Relaxed point defects in MgSiAsP (I212121)

Each is one defect in a periodic cell, named by the atoms that it adds and removes. Nearby atoms may have rearranged, and its site needn't be the most stable one. Unless it was free, the lattice is the bulk crystal's, which may come from another functional.

One interstitial Au atom (As12AuMg12P12Si12, charge +3), loosely relaxed in r2SCAN:
49
Lattice="-2.8903 -8.7807 -5.218 2.8903 -8.7807 5.218 -11.5612 0 0" pbc="T T T"
Si -5.796 -10.162 -4.362
Mg -2.874 -7.299 -4.071
Mg -8.751 -7.239 -3.953
Au -3.436 -10.97 -3.862
Si -11.492 -10.18 -3.945
As -10.326 -11.759 -2.685
As -4.535 -5.916 -2.683
As -12.812 -8.751 -2.646
As -10.35 -5.826 -2.528
As -6.685 -9.22 -2.378
As -5.058 -11.127 -2.009
Si -11.561 -13.186 -1.288
Mg -2.904 -4.455 -1.291
Mg -8.798 -10.368 -1.19
Si -11.578 -7.33 -1.239
Si -5.652 -7.339 -1.22
Mg -8.664 -4.399 -1.209
Si -5.986 -13.211 -1.132
Mg -2.73 -10.138 -1.051
P -7.23 -6.191 -0.123
P -4.359 -2.716 -0.106
P -10.117 -14.383 -0.041
P -4.372 -14.34 0.009
P -1.458 -12.026 -0.012
P -10.12 -8.546 -0.031
P -1.484 -6.129 -0.017
P -10.135 -2.513 -0.032
P -7.139 -0.238 0.024
P -7.339 -11.991 0.124
P -4.265 -8.479 0.094
Mg 0.228 -4.66 0.995
Mg -5.821 -4.446 1.142
Mg -5.736 -10.284 1.167
Mg -0.006 -10.277 1.191
Si -8.62 -7.375 1.186
Si -8.757 -13.221 1.312
Si -2.908 -13.172 1.281
Si -2.861 -7.274 1.323
As -7.307 -8.764 2.512
As -9.97 -11.717 2.602
As -4.161 -11.702 2.624
As -1.617 -8.792 2.572
As -9.83 -5.912 2.567
As -4.167 -5.811 2.583
Si -8.645 -10.187 3.734
Mg -0.096 -7.172 3.845
Si -2.886 -10.221 3.908
Mg -5.745 -7.315 4.005
P 1.461 -8.915 4.963

One interstitial Au atom (As12AuMg12P12Si12, charge +1), loosely relaxed in r2SCAN:
49
Lattice="-2.8903 -8.7807 -5.218 2.8903 -8.7807 5.218 -11.5612 0 0" pbc="T T T"
Si -11.496 -10.208 -4.091
Si -5.815 -10.211 -3.964
Mg -8.667 -7.325 -3.981
Mg -2.939 -7.347 -3.961
Mg -1.853 -11.964 -2.852
As -12.845 -8.901 -2.655
As -10.336 -11.745 -2.649
As -7.059 -8.787 -2.59
As -10.352 -5.925 -2.615
As -4.524 -5.828 -2.573
As -4.556 -11.619 -2.51
Si -11.522 -13.299 -1.263
Si -11.563 -7.442 -1.301
Si -5.843 -7.282 -1.269
Si -5.8 -13.194 -1.216
Mg -8.678 -10.296 -1.237
Mg -8.742 -4.432 -1.241
Mg -2.864 -4.37 -1.127
Mg -2.976 -10.085 -0.943
P -1.61 -6.353 -0.185
P -1.468 -12.046 -0.096
P -10.085 -2.615 -0.069
P -7.161 -0.225 -0.065
P -10.11 -14.431 0.038
P -4.35 -14.411 -0.002
P -7.267 -12.014 0.024
P -10.115 -8.572 -0.023
P -7.285 -6.102 -0.017
P -4.359 -2.666 0.029
P -1.492 -0.254 -0.007
P -4.532 -8.495 0.107
Si -2.917 -13.216 1.249
Mg 0.011 -10.315 1.159
Si -8.716 -7.315 1.222
Mg -5.797 -4.429 1.192
Si -8.695 -13.206 1.293
Mg -5.898 -10.286 1.298
Si -2.969 -7.39 1.273
Au -0.84 -4.729 1.28
As -1.648 -8.854 2.531
As -10.009 -5.847 2.547
As -9.955 -11.732 2.617
As -4.166 -11.738 2.587
As -7.49 -8.744 2.629
As -4.133 -5.842 2.6
Si -2.881 -10.282 3.921
Mg -0.055 -7.347 3.933
Si -8.732 -10.225 3.953
Mg -5.781 -7.321 3.96

One interstitial Au atom (As12AuMg12P12Si12, charge +2, atomic moments summing to 0.5 μB), loosely relaxed in r2SCAN:
49
Lattice="-2.8903 -8.7807 -5.218 2.8903 -8.7807 5.218 -11.5612 0 0" pbc="T T T"
Si -11.524 -10.202 -4.132
Si -5.821 -10.234 -3.952
Mg -8.681 -7.35 -3.984
Mg -2.969 -7.362 -4.002
Mg -1.829 -11.839 -2.805
As -10.376 -11.749 -2.685
As -12.899 -8.914 -2.678
As -10.396 -5.935 -2.668
As -7.061 -8.798 -2.586
As -4.508 -5.851 -2.56
As -4.539 -11.645 -2.507
Si -11.591 -7.459 -1.363
Si -11.566 -13.289 -1.3
Mg -8.693 -10.325 -1.279
Si -5.857 -7.283 -1.27
Mg -8.775 -4.439 -1.29
Si -5.795 -13.201 -1.202
Mg -2.864 -4.37 -1.09
Mg -3.023 -10.09 -0.891
P -1.489 -12.061 -0.096
P -10.155 -8.59 -0.083
P -1.545 -6.36 -0.093
P -10.114 -2.637 -0.087
P -7.179 -0.234 -0.093
P -10.148 -14.454 -0.023
P -4.358 -14.425 0.016
P -7.286 -12.016 0.011
P -7.318 -6.096 -0.046
P -1.513 -0.285 -0.016
P -4.55 -8.469 0.131
P -4.381 -2.681 0.051
Mg -0.001 -10.337 1.129
Si -8.751 -7.341 1.143
Si -8.742 -13.215 1.246
Mg -5.822 -4.451 1.195
Si -2.917 -13.23 1.265
Mg -5.924 -10.284 1.298
Si -2.978 -7.403 1.308
Au -0.666 -4.773 1.35
As -1.653 -8.897 2.523
As -10.065 -5.927 2.54
As -9.992 -11.757 2.596
As -4.181 -11.748 2.571
As -7.545 -8.727 2.615
As -4.127 -5.836 2.604
Si -2.895 -10.311 3.917
Si -8.764 -10.249 3.921
Mg -5.788 -7.331 3.921
Mg -0.117 -7.399 3.964
